Relaxed structures from a DFT study of these cases:
- H2 adsorbed on a full inhibitor layer of trichloro(propyl)silane (bound by Si(nPr)Cl3 + H* → SiC3H7Cl2* + HCl; 2.7 per nm²) on amorphous Al2O3 with 7.2 OH per nm²
- the reaction C3H7Cl2Si* + H2 → C3H8Cl2Si + H* at a full inhibitor layer of trichloro(propyl)silane (bound by Si(nPr)Cl3 + H* → SiC3H7Cl2* + HCl; 2.7 per nm²) on amorphous Al2O3 with 7.2 OH per nm²
- the reaction C3H7Cl2OSi* + H2 → C3H8Cl2OSi + H* at a full inhibitor layer of trichloro(propyl)silane (bound by Si(nPr)Cl3 + H* → SiC3H7Cl2* + HCl; 2.7 per nm²) on amorphous Al2O3 with 7.2 OH per nm²

They can include metastable forms and reference structures, such as a clean host or a free molecule. Learned potentials proposed many of the starting structures, and made any amorphous part.

A slab (Al36C9Cl6H32O61Si3), relaxed in r2SCAN+rVV10 with the first 52 atoms held:
147
Lattice="10.3634 0 0 -0.0736 10.699 0 0 0 32.5" pbc="T T F"
H 0.559 4.656 6
H 9.607 0.713 6.199
H 5.632 10.403 6.731
O 0.467 5.129 6.829
O 9.748 10.666 6.761
H 9.216 6.821 7.071
O 5.081 10.394 7.52
H 5.85 3.325 7.611
H 1.074 0.032 7.696
O 8.667 6.339 7.703
O 9.895 2.857 7.856
O 7.309 9.059 7.923
O 7.394 1.112 8.008
O 5.21 2.731 8.013
O 2.407 3.369 8.13
Al 9.449 4.684 8.081
Al 1.776 5.05 8.104
O 2.843 6.349 8.106
Al 8.641 10.293 8.097
O 1.708 0.529 8.281
Al 1.059 2.227 8.485
Al 5.694 1.061 8.626
O 7.882 4.029 8.639
O 9.609 8.793 8.656
Al 8.473 2.212 8.85
Al 5.698 9.097 8.78
Al 8.071 7.672 8.858
O 3.776 9.044 9.201
Al 3.864 3.176 9.336
O 0.419 4.942 9.326
O 9.387 0.712 9.424
Al 3.141 7.388 9.432
O 4.031 1.361 9.509
O 6.329 7.542 9.528
Al 2.936 10.63 9.5
O 5.972 10.427 9.972
Al 6.879 4.149 10.114
O 0.801 2.328 10.245
O 5.134 4.168 10.174
Al 10.305 8.272 10.16
O 1.593 7.613 10.329
O 9.011 7.104 10.36
O 7.605 2.534 10.503
O 2.728 4.054 10.619
Al 0.226 0.58 10.739
O 4.096 6.629 10.674
Al 0.954 4.024 10.781
O 1.936 10.629 10.955
O 7.274 5.504 11.122
Al 5.875 6.843 11.183
O 9.971 9.604 11.252
Al 4.009 4.947 11.604
Al 5.881 10.122 11.64
Al 8.89 5.923 11.703
O 10.067 4.551 11.956
Al 8.01 1.813 12.09
Al 1.997 7.286 12.082
O 9.731 1.31 12.206
O 6.376 8.455 12.186
O 4.381 10.534 12.507
O 6.879 0.549 12.581
O 2.471 5.657 12.554
O 5.236 5.971 12.616
O 0.293 7.457 12.69
Al 2.54 10.398 12.693
O 4.503 3.588 12.792
Al 10.092 9.152 12.904
O 2.752 8.538 13.077
O 7.616 3.109 13.184
O 2.296 1.441 13.292
O 8.633 5.938 13.508
O 0.886 10.24 13.538
Al 0.372 1.225 13.724
Al 3.508 2.546 13.785
Al 6.016 3.335 13.8
Al 9.71 4.358 13.831
Al 7.079 8.521 13.859
Al 5.339 0.229 14.042
O 8.828 8.632 13.982
Al 2.26 5.413 14.292
Al 5.154 6.148 14.323
O 0.207 2.884 14.379
O 5.057 1.906 14.491
O 0.559 5.534 14.537
Al 9.977 7.063 14.462
O 2.583 3.732 14.741
H 1.637 3.352 14.816
O 3.509 6.562 14.837
O 6.516 7.152 14.775
O 6.597 9.988 14.788
O 9.396 0.838 14.944
O 6.05 4.719 14.912
Al 2.868 8.326 14.945
O 3.834 10.007 14.929
Al 7.652 5.631 15.092
O 1.028 8.055 15.228
O 8.655 4.169 15.358
Al 7.983 10.694 15.685
Al 9.228 2.521 15.755
O 8.862 6.765 15.939
H 3.803 10.244 15.869
H 0.883 8.277 16.161
O 7.609 1.639 16.31
H 8.495 7.591 16.295
O 3.122 8.366 16.725
O 8.34 9.516 16.912
H 7.031 1.883 17.035
O 10.154 2.52 17.231
Cl 2.728 1.846 17.277
Cl 1.557 4.921 17.713
Cl 5.294 6.483 17.736
Si 1.093 2.914 18.03
Si 4.005 8.103 18.006
Cl 0.643 9.771 18.159
Cl 5.245 9.757 18.281
Si 8.974 9.448 18.381
H 9.119 7.059 18.482
C 8.73 7.807 19.186
H 7.651 7.624 19.257
H 2.26 7.149 19.378
Cl 8.374 0.279 19.582
H 3.721 3.473 19.579
C 3.101 7.818 19.594
C 0.965 2.646 19.86
H 2.663 8.781 19.879
H 1.086 1.571 20.033
H 10.282 2.869 20.103
H 9.8 5.511 20.318
H 4.303 6.264 20.482
H 0.091 7.917 20.486
H 3.581 2.075 20.644
C 3.381 3.147 20.565
H 1.726 4.517 20.617
C 9.402 7.624 20.55
C 3.936 7.259 20.749
C 1.902 3.448 20.771
H 4.824 7.884 20.903
C 9.309 6.18 21.03
H 8.267 5.863 21.118
H 3.989 3.66 21.312
H 8.941 8.295 21.281
H 1.631 3.242 21.811
H 2.247 6.557 21.913
H 9.786 6.047 22.003
C 3.134 7.184 22.042
H 2.794 8.177 22.348
H 3.725 6.765 22.858

A slab (Al36C9Cl6H34O61Si3), relaxed in r2SCAN+rVV10 with the first 52 atoms held:
149
Lattice="10.3634 0 0 -0.0736 10.699 0 0 0 32.5" pbc="T T F"
H 0.559 4.656 6
H 9.607 0.713 6.199
H 5.632 10.403 6.731
O 0.467 5.129 6.829
O 9.748 10.666 6.761
H 9.216 6.821 7.071
O 5.081 10.394 7.52
H 5.85 3.325 7.611
H 1.074 0.032 7.696
O 8.667 6.339 7.703
O 9.895 2.857 7.856
O 7.309 9.059 7.923
O 7.394 1.112 8.008
O 5.21 2.731 8.013
O 2.407 3.369 8.13
Al 9.449 4.684 8.081
Al 1.776 5.05 8.104
O 2.843 6.349 8.106
Al 8.641 10.293 8.097
O 1.708 0.529 8.281
Al 1.059 2.227 8.485
Al 5.694 1.061 8.626
O 7.882 4.029 8.639
O 9.609 8.793 8.656
Al 8.473 2.212 8.85
Al 5.698 9.097 8.78
Al 8.071 7.672 8.858
O 3.776 9.044 9.201
Al 3.864 3.176 9.336
O 0.419 4.942 9.326
O 9.387 0.712 9.424
Al 3.141 7.388 9.432
O 4.031 1.361 9.509
O 6.329 7.542 9.528
Al 2.936 10.63 9.5
O 5.972 10.427 9.972
Al 6.879 4.149 10.114
O 0.801 2.328 10.245
O 5.134 4.168 10.174
Al 10.305 8.272 10.16
O 1.593 7.613 10.329
O 9.011 7.104 10.36
O 7.605 2.534 10.503
O 2.728 4.054 10.619
Al 0.226 0.58 10.739
O 4.096 6.629 10.674
Al 0.954 4.024 10.781
O 1.936 10.629 10.955
O 7.274 5.504 11.122
Al 5.875 6.843 11.183
O 9.971 9.604 11.252
Al 4.009 4.947 11.604
Al 5.881 10.123 11.642
Al 8.889 5.923 11.703
O 10.065 4.55 11.954
Al 8.011 1.813 12.09
Al 1.997 7.286 12.083
O 9.732 1.31 12.206
O 6.376 8.456 12.186
O 4.381 10.532 12.512
O 6.881 0.549 12.58
O 2.472 5.657 12.554
O 5.237 5.97 12.615
O 0.293 7.458 12.689
Al 2.54 10.396 12.694
O 4.505 3.587 12.791
Al 10.092 9.152 12.904
O 2.752 8.537 13.08
O 7.617 3.109 13.185
O 2.297 1.438 13.295
O 8.631 5.938 13.507
O 0.885 10.239 13.538
Al 0.373 1.224 13.724
Al 3.509 2.545 13.784
Al 6.017 3.333 13.8
Al 9.707 4.356 13.828
Al 7.08 8.522 13.86
Al 5.336 0.226 14.049
O 8.829 8.632 13.983
Al 2.259 5.41 14.292
Al 5.156 6.147 14.321
O 0.209 2.885 14.377
O 5.057 1.904 14.493
O 0.558 5.534 14.527
Al 9.977 7.063 14.461
O 2.582 3.728 14.739
H 1.633 3.349 14.808
O 3.511 6.558 14.837
O 6.517 7.153 14.772
O 6.6 9.99 14.791
O 9.399 0.841 14.945
O 6.051 4.718 14.912
O 3.834 10.001 14.941
Al 2.868 8.321 14.95
Al 7.653 5.631 15.092
O 1.029 8.05 15.232
O 8.657 4.169 15.357
Al 7.986 10.698 15.688
Al 9.234 2.523 15.759
O 8.864 6.765 15.94
H 3.811 10.235 15.882
H 0.891 8.246 16.171
O 7.615 1.643 16.314
H 8.5 7.59 16.3
O 3.119 8.345 16.733
O 8.348 9.525 16.918
H 7.048 1.883 17.049
O 10.167 2.529 17.23
Cl 2.759 1.946 17.365
Cl 1.48 5.006 17.627
Cl 5.347 6.514 17.736
Si 1.08 2.998 18.033
Si 4.022 8.105 18.004
Cl 0.648 9.806 18.176
Cl 5.216 9.801 18.25
Si 8.979 9.483 18.389
H 9.029 7.085 18.523
C 8.704 7.863 19.226
H 7.62 7.738 19.338
H 2.498 6.917 19.434
H 3.566 3.996 19.52
Cl 8.37 0.338 19.56
C 3.155 7.779 19.603
H 2.499 8.633 19.797
C 0.945 2.812 19.872
H 1.183 1.767 20.103
H 10.242 2.931 20.099
H 9.464 5.507 20.448
H 0.126 7.805 20.439
C 3.284 3.663 20.521
H 3.635 2.636 20.639
H 1.453 4.789 20.559
H 4.696 6.658 20.619
C 9.411 7.667 20.57
H 3.462 0.101 20.664
C 1.779 3.761 20.742
C 4.06 7.527 20.811
H 4.733 8.38 20.95
C 9.142 6.283 21.147
H 3.821 4.285 21.239
H 8.075 6.138 21.333
H 9.085 8.436 21.276
H 3.184 0.044 21.351
H 1.552 3.554 21.793
H 2.584 6.443 21.971
H 9.674 6.13 22.089
C 3.251 7.302 22.083
H 2.631 8.173 22.309
H 3.897 7.116 22.943

A slab (Al36C9Cl6H32O61Si3), relaxed in r2SCAN+rVV10 with the first 52 atoms held:
147
Lattice="10.3634 0 0 -0.0736 10.699 0 0 0 32.5" pbc="T T F"
H 0.559 4.656 6
H 9.607 0.713 6.199
H 5.632 10.403 6.731
O 0.467 5.129 6.829
O 9.748 10.666 6.761
H 9.216 6.821 7.071
O 5.081 10.394 7.52
H 5.85 3.325 7.611
H 1.074 0.032 7.696
O 8.667 6.339 7.703
O 9.895 2.857 7.856
O 7.309 9.059 7.923
O 7.394 1.112 8.008
O 5.21 2.731 8.013
O 2.407 3.369 8.13
Al 9.449 4.684 8.081
Al 1.776 5.05 8.104
O 2.843 6.349 8.106
Al 8.641 10.293 8.097
O 1.708 0.529 8.281
Al 1.059 2.227 8.485
Al 5.694 1.061 8.626
O 7.882 4.029 8.639
O 9.609 8.793 8.656
Al 8.473 2.212 8.85
Al 5.698 9.097 8.78
Al 8.071 7.672 8.858
O 3.776 9.044 9.201
Al 3.864 3.176 9.336
O 0.419 4.942 9.326
O 9.387 0.712 9.424
Al 3.141 7.388 9.432
O 4.031 1.361 9.509
O 6.329 7.542 9.528
Al 2.936 10.63 9.5
O 5.972 10.427 9.972
Al 6.879 4.149 10.114
O 0.801 2.328 10.245
O 5.134 4.168 10.174
Al 10.305 8.272 10.16
O 1.593 7.613 10.329
O 9.011 7.104 10.36
O 7.605 2.534 10.503
O 2.728 4.054 10.619
Al 0.226 0.58 10.739
O 4.096 6.629 10.674
Al 0.954 4.024 10.781
O 1.936 10.629 10.955
O 7.274 5.504 11.122
Al 5.875 6.843 11.183
O 9.971 9.604 11.252
Al 4.009 4.947 11.604
Al 5.883 10.123 11.641
Al 8.89 5.923 11.703
O 10.066 4.551 11.956
Al 8.011 1.813 12.09
Al 1.996 7.286 12.082
O 9.733 1.311 12.206
O 6.376 8.455 12.187
O 4.382 10.533 12.508
O 6.883 0.548 12.58
O 2.47 5.658 12.554
O 5.236 5.971 12.616
O 0.291 7.457 12.69
Al 2.541 10.397 12.693
O 4.504 3.587 12.791
Al 10.091 9.152 12.904
O 2.751 8.537 13.077
O 7.617 3.109 13.184
O 2.297 1.44 13.292
O 8.632 5.937 13.509
O 0.886 10.24 13.538
Al 0.374 1.224 13.723
Al 3.508 2.546 13.784
Al 6.016 3.334 13.799
Al 9.708 4.356 13.831
Al 7.079 8.521 13.861
Al 5.336 0.226 14.046
O 8.828 8.632 13.983
Al 2.258 5.413 14.292
Al 5.154 6.147 14.323
O 0.208 2.884 14.377
O 5.058 1.905 14.491
O 0.558 5.534 14.537
Al 9.975 7.062 14.463
O 2.581 3.732 14.736
H 1.634 3.351 14.807
O 3.509 6.562 14.838
O 6.515 7.152 14.776
O 6.597 9.989 14.791
O 9.396 0.838 14.943
O 6.05 4.718 14.912
Al 2.866 8.326 14.946
O 3.83 10.007 14.931
Al 7.651 5.629 15.092
O 1.027 8.053 15.229
O 8.655 4.167 15.357
Al 7.984 10.694 15.686
Al 9.23 2.52 15.756
O 8.861 6.762 15.941
H 3.793 10.246 15.87
H 0.886 8.267 16.164
O 7.613 1.638 16.314
H 8.495 7.586 16.301
O 3.118 8.365 16.726
O 8.343 9.519 16.915
H 7.042 1.88 17.046
Cl 2.736 1.825 17.235
O 10.164 2.519 17.227
Cl 1.59 4.904 17.704
Cl 5.288 6.48 17.74
Si 1.115 2.897 18.014
Si 3.991 8.093 18.012
Cl 0.648 9.815 18.163
Cl 5.228 9.744 18.31
Si 8.984 9.465 18.382
H 9.222 7.091 18.5
H 7.703 7.588 19.219
C 8.774 7.82 19.188
H 2.215 7.145 19.348
H 3.772 3.426 19.516
Cl 8.36 0.29 19.58
C 3.066 7.792 19.586
C 1.011 2.62 19.843
H 2.642 8.757 19.887
H 1.12 1.542 20.009
H 10.336 2.856 20.105
H 9.984 5.601 20.35
H 4.236 6.201 20.449
C 3.446 3.093 20.504
H 3.638 2.019 20.569
H 1.805 4.477 20.597
C 9.404 7.672 20.577
H 0.07 8.046 20.56
C 1.974 3.406 20.741
C 3.877 7.192 20.738
H 4.769 7.801 20.921
C 9.406 6.221 21.041
H 8.392 5.818 21.079
H 4.072 3.593 21.245
H 8.863 8.298 21.293
H 1.722 3.195 21.785
H 2.166 6.476 21.859
H 9.848 6.118 22.035
C 3.055 7.091 22.017
H 2.719 8.078 22.345
H 3.631 6.645 22.829

A slab (Al36C6Cl4H26O61Si2), relaxed in r2SCAN+rVV10 with the first 52 atoms held:
135
Lattice="10.3634 0 0 -0.0736 10.699 0 0 0 32.5" pbc="T T F"
H 0.559 4.656 6
H 9.607 0.713 6.199
H 5.632 10.403 6.731
O 0.467 5.129 6.829
O 9.748 10.666 6.761
H 9.216 6.821 7.071
O 5.081 10.394 7.52
H 5.85 3.325 7.611
H 1.074 0.032 7.696
O 8.667 6.339 7.703
O 9.895 2.857 7.856
O 7.309 9.059 7.923
O 7.394 1.112 8.008
O 5.21 2.731 8.013
O 2.407 3.369 8.13
Al 9.449 4.684 8.081
Al 1.776 5.05 8.104
O 2.843 6.349 8.106
Al 8.641 10.293 8.097
O 1.708 0.529 8.281
Al 1.059 2.227 8.485
Al 5.694 1.061 8.626
O 7.882 4.029 8.639
O 9.609 8.793 8.656
Al 8.473 2.212 8.85
Al 5.698 9.097 8.78
Al 8.071 7.672 8.858
O 3.776 9.044 9.201
Al 3.864 3.176 9.336
O 0.419 4.942 9.326
O 9.387 0.712 9.424
Al 3.141 7.388 9.432
O 4.031 1.361 9.509
O 6.329 7.542 9.528
Al 2.936 10.63 9.5
O 5.972 10.427 9.972
Al 6.879 4.149 10.114
O 0.801 2.328 10.245
O 5.134 4.168 10.174
Al 10.305 8.272 10.16
O 1.593 7.613 10.329
O 9.011 7.104 10.36
O 7.605 2.534 10.503
O 2.728 4.054 10.619
Al 0.226 0.58 10.739
O 4.096 6.629 10.674
Al 0.954 4.024 10.781
O 1.936 10.629 10.955
O 7.274 5.504 11.122
Al 5.875 6.843 11.183
O 9.971 9.604 11.252
Al 4.009 4.947 11.604
Al 5.878 10.12 11.639
Al 8.889 5.923 11.704
O 10.074 4.56 11.958
Al 8.003 1.817 12.093
Al 2 7.283 12.085
O 9.724 1.312 12.201
O 6.377 8.456 12.187
O 4.379 10.537 12.504
O 6.872 0.548 12.584
O 2.473 5.65 12.561
O 5.238 5.972 12.614
O 0.301 7.461 12.695
Al 2.541 10.404 12.689
O 4.484 3.605 12.814
Al 10.098 9.156 12.905
O 2.758 8.538 13.076
O 7.586 3.115 13.168
O 2.3 1.446 13.297
O 8.648 5.949 13.509
O 0.889 10.25 13.532
Al 0.367 1.237 13.72
Al 3.499 2.555 13.802
Al 6.006 3.341 13.812
Al 9.731 4.369 13.838
Al 7.087 8.528 13.86
Al 5.349 0.236 14.033
O 8.835 8.638 13.983
Al 2.274 5.395 14.297
Al 5.162 6.153 14.32
O 0.225 2.898 14.358
O 5.048 1.907 14.498
Al 9.984 7.072 14.467
O 0.579 5.547 14.561
O 2.593 3.72 14.819
O 3.516 6.555 14.844
O 6.524 7.156 14.77
O 6.604 9.994 14.789
O 9.401 0.854 14.938
H 1.642 3.349 14.892
O 6.05 4.727 14.923
Al 2.876 8.325 14.94
O 3.858 9.996 14.931
Al 7.662 5.632 15.089
O 1.033 8.074 15.226
O 8.662 4.172 15.334
Al 8.06 0.019 15.676
Al 9.266 2.543 15.789
O 8.869 6.769 15.945
H 3.882 10.196 15.879
H 0.885 8.33 16.148
O 7.607 1.651 16.308
H 8.501 7.588 16.312
O 3.128 8.362 16.72
O 8.362 9.548 16.913
H 7.079 1.875 17.076
O 10.232 2.66 17.202
Cl 5.436 6.694 17.81
H 10.315 1.964 17.851
Si 4.021 8.208 18.011
Cl 0.691 10.035 18.06
Cl 5.117 9.973 18.233
Si 9.048 9.579 18.358
H 9.328 7.201 18.614
C 8.91 7.981 19.264
H 2.417 7.052 19.376
H 7.839 7.756 19.35
Cl 8.393 0.429 19.509
C 3.101 7.887 19.579
H 2.467 8.763 19.751
H 0.276 8.202 20.539
C 9.581 7.941 20.64
H 9.911 5.798 20.678
H 4.553 6.707 20.656
C 3.94 7.596 20.824
H 4.636 8.424 20.997
C 9.456 6.573 21.299
H 9.137 8.706 21.285
H 8.408 6.304 21.445
H 2.373 6.564 21.909
C 3.066 7.395 22.057
H 9.946 6.557 22.274
H 2.471 8.288 22.263
H 3.665 7.179 22.943

A slab (Al36C9Cl6H34O61Si3), relaxed in r2SCAN+rVV10 with the first 52 atoms held:
149
Lattice="10.3634 0 0 -0.0736 10.699 0 0 0 32.5" pbc="T T F"
H 0.559 4.656 6
H 9.607 0.713 6.199
H 5.632 10.403 6.731
O 0.467 5.129 6.829
O 9.748 10.666 6.761
H 9.216 6.821 7.071
O 5.081 10.394 7.52
H 5.85 3.325 7.611
H 1.074 0.032 7.696
O 8.667 6.339 7.703
O 9.895 2.857 7.856
O 7.309 9.059 7.923
O 7.394 1.112 8.008
O 5.21 2.731 8.013
O 2.407 3.369 8.13
Al 9.449 4.684 8.081
Al 1.776 5.05 8.104
O 2.843 6.349 8.106
Al 8.641 10.293 8.097
O 1.708 0.529 8.281
Al 1.059 2.227 8.485
Al 5.694 1.061 8.626
O 7.882 4.029 8.639
O 9.609 8.793 8.656
Al 8.473 2.212 8.85
Al 5.698 9.097 8.78
Al 8.071 7.672 8.858
O 3.776 9.044 9.201
Al 3.864 3.176 9.336
O 0.419 4.942 9.326
O 9.387 0.712 9.424
Al 3.141 7.388 9.432
O 4.031 1.361 9.509
O 6.329 7.542 9.528
Al 2.936 10.63 9.5
O 5.972 10.427 9.972
Al 6.879 4.149 10.114
O 0.801 2.328 10.245
O 5.134 4.168 10.174
Al 10.305 8.272 10.16
O 1.593 7.613 10.329
O 9.011 7.104 10.36
O 7.605 2.534 10.503
O 2.728 4.054 10.619
Al 0.226 0.58 10.739
O 4.096 6.629 10.674
Al 0.954 4.024 10.781
O 1.936 10.629 10.955
O 7.274 5.504 11.122
Al 5.875 6.843 11.183
O 9.971 9.604 11.252
Al 4.009 4.947 11.604
Al 5.882 10.122 11.641
Al 8.889 5.923 11.703
O 10.067 4.551 11.955
Al 8.01 1.813 12.09
Al 1.997 7.287 12.083
O 9.732 1.31 12.206
O 6.375 8.455 12.187
O 4.381 10.533 12.508
O 6.879 0.548 12.581
O 2.472 5.658 12.555
O 5.236 5.971 12.616
O 0.293 7.458 12.69
Al 2.541 10.397 12.691
O 4.505 3.588 12.791
Al 10.092 9.152 12.904
O 2.752 8.537 13.078
O 7.615 3.107 13.185
O 2.297 1.44 13.293
O 8.633 5.938 13.509
O 0.887 10.239 13.537
Al 0.375 1.224 13.723
Al 3.509 2.546 13.782
Al 6.016 3.334 13.801
Al 9.712 4.359 13.829
Al 7.08 8.521 13.861
Al 5.339 0.227 14.044
O 8.829 8.632 13.983
Al 2.261 5.414 14.293
Al 5.155 6.148 14.323
O 0.209 2.884 14.377
O 5.056 1.905 14.491
O 0.56 5.536 14.533
Al 9.976 7.063 14.462
O 2.583 3.732 14.738
H 1.637 3.351 14.809
O 3.51 6.563 14.839
O 6.517 7.152 14.776
O 6.599 9.989 14.79
O 9.399 0.838 14.943
O 6.05 4.719 14.913
Al 2.866 8.327 14.948
O 3.837 10.004 14.933
Al 7.653 5.63 15.094
O 1.026 8.055 15.229
O 8.658 4.168 15.354
Al 7.985 10.695 15.686
Al 9.23 2.52 15.75
O 8.864 6.762 15.942
H 3.809 10.24 15.873
H 0.883 8.274 16.162
O 7.613 1.641 16.309
H 8.499 7.587 16.302
O 3.109 8.365 16.73
O 8.345 9.52 16.914
H 7.053 1.889 17.047
O 10.151 2.532 17.229
Cl 2.73 1.885 17.297
Cl 1.526 4.96 17.675
Cl 5.295 6.499 17.74
Si 1.085 2.951 18.025
Si 4.002 8.116 18.007
H 8.101 4.223 18.162
Cl 0.641 9.797 18.174
Cl 5.232 9.78 18.261
Si 8.972 9.47 18.386
H 7.474 4.384 18.532
H 9.103 7.078 18.523
C 8.719 7.842 19.213
H 7.638 7.669 19.283
H 2.329 7.089 19.412
Cl 8.361 0.318 19.563
H 3.662 3.667 19.55
C 3.117 7.826 19.606
C 0.953 2.719 19.859
H 2.607 8.762 19.862
H 1.116 1.654 20.059
H 10.26 2.906 20.091
H 9.654 5.535 20.44
C 3.343 3.353 20.547
H 4.467 6.417 20.523
H 0.086 7.912 20.503
H 1.62 4.637 20.578
C 9.383 7.677 20.583
H 3.6 2.296 20.657
C 1.851 3.582 20.753
C 3.994 7.37 20.775
H 4.807 8.088 20.929
C 9.214 6.264 21.125
H 8.157 6.012 21.239
H 3.927 3.919 21.275
H 8.96 8.401 21.286
H 1.593 3.383 21.798
H 2.391 6.487 21.936
H 9.696 6.147 22.098
C 3.191 7.22 22.062
H 2.729 8.168 22.347
H 3.821 6.891 22.89

A slab (Al36C9Cl6H34O61Si3), relaxed in r2SCAN+rVV10 with the first 52 atoms held:
149
Lattice="10.3634 0 0 -0.0736 10.699 0 0 0 32.5" pbc="T T F"
H 0.559 4.656 6
H 9.607 0.713 6.199
H 5.632 10.403 6.731
O 0.467 5.129 6.829
O 9.748 10.666 6.761
H 9.216 6.821 7.071
O 5.081 10.394 7.52
H 5.85 3.325 7.611
H 1.074 0.032 7.696
O 8.667 6.339 7.703
O 9.895 2.857 7.856
O 7.309 9.059 7.923
O 7.394 1.112 8.008
O 5.21 2.731 8.013
O 2.407 3.369 8.13
Al 9.449 4.684 8.081
Al 1.776 5.05 8.104
O 2.843 6.349 8.106
Al 8.641 10.293 8.097
O 1.708 0.529 8.281
Al 1.059 2.227 8.485
Al 5.694 1.061 8.626
O 7.882 4.029 8.639
O 9.609 8.793 8.656
Al 8.473 2.212 8.85
Al 5.698 9.097 8.78
Al 8.071 7.672 8.858
O 3.776 9.044 9.201
Al 3.864 3.176 9.336
O 0.419 4.942 9.326
O 9.387 0.712 9.424
Al 3.141 7.388 9.432
O 4.031 1.361 9.509
O 6.329 7.542 9.528
Al 2.936 10.63 9.5
O 5.972 10.427 9.972
Al 6.879 4.149 10.114
O 0.801 2.328 10.245
O 5.134 4.168 10.174
Al 10.305 8.272 10.16
O 1.593 7.613 10.329
O 9.011 7.104 10.36
O 7.605 2.534 10.503
O 2.728 4.054 10.619
Al 0.226 0.58 10.739
O 4.096 6.629 10.674
Al 0.954 4.024 10.781
O 1.936 10.629 10.955
O 7.274 5.504 11.122
Al 5.875 6.843 11.183
O 9.971 9.604 11.252
Al 4.009 4.947 11.604
Al 5.881 10.121 11.639
Al 8.89 5.923 11.703
O 10.069 4.553 11.957
Al 8.008 1.814 12.091
Al 1.997 7.287 12.082
O 9.73 1.31 12.206
O 6.376 8.455 12.187
O 4.381 10.535 12.503
O 6.876 0.548 12.583
O 2.472 5.659 12.556
O 5.237 5.972 12.616
O 0.294 7.457 12.691
Al 2.543 10.399 12.692
O 4.503 3.59 12.792
Al 10.094 9.152 12.904
O 2.753 8.538 13.075
O 7.61 3.108 13.183
O 2.296 1.443 13.291
O 8.635 5.938 13.51
O 0.888 10.241 13.537
Al 0.375 1.224 13.723
Al 3.508 2.548 13.785
Al 6.014 3.338 13.801
Al 9.715 4.361 13.832
Al 7.081 8.522 13.861
Al 5.345 0.231 14.036
O 8.83 8.632 13.983
Al 2.263 5.417 14.295
Al 5.155 6.151 14.323
O 0.209 2.885 14.375
O 5.057 1.907 14.491
O 0.562 5.537 14.543
Al 9.976 7.064 14.465
O 2.584 3.735 14.741
H 1.639 3.355 14.814
O 3.512 6.567 14.842
O 6.518 7.153 14.775
O 6.6 9.99 14.788
O 9.4 0.837 14.945
O 6.048 4.721 14.916
Al 2.867 8.332 14.943
O 3.836 10.01 14.921
Al 7.653 5.63 15.094
O 1.026 8.058 15.226
O 8.657 4.167 15.351
Al 7.985 10.694 15.688
Al 9.233 2.521 15.751
O 8.863 6.761 15.943
H 3.805 10.256 15.859
H 0.885 8.287 16.157
O 7.619 1.639 16.317
H 8.496 7.584 16.306
O 3.104 8.38 16.724
O 8.339 9.509 16.912
H 7.05 1.888 17.047
Cl 2.746 1.837 17.235
O 10.164 2.542 17.222
Cl 1.629 4.885 17.781
Cl 5.333 6.593 17.778
Si 1.114 2.878 18.028
Si 4.01 8.191 18.001
Cl 0.641 9.878 18.127
H 8.182 4.328 18.171
Cl 5.213 9.885 18.189
Si 8.99 9.471 18.374
H 7.526 4.484 18.49
H 9.331 7.108 18.532
H 7.788 7.545 19.238
C 8.846 7.831 19.202
H 2.362 7.18 19.443
Cl 8.335 0.279 19.575
C 3.129 7.948 19.608
C 0.969 2.582 19.846
H 2.591 8.88 19.814
H 3.372 1.113 19.858
H 0.551 1.581 19.988
H 0.18 3.278 20.158
H 2.858 3.566 20.291
H 10.271 5.75 20.419
H 4.534 6.643 20.598
C 9.479 7.755 20.596
H 0.107 8.221 20.582
C 2.232 2.766 20.703
C 3.048 1.484 20.831
C 4.004 7.576 20.806
H 4.773 8.343 20.951
H 8.641 5.815 21.091
C 9.612 6.317 21.082
H 2.452 0.699 21.305
H 8.877 8.337 21.299
H 3.939 1.642 21.441
H 1.938 3.101 21.701
H 2.427 6.64 21.958
H 10.026 6.273 22.092
C 3.179 7.425 22.078
H 2.652 8.352 22.314
H 3.804 7.165 22.934
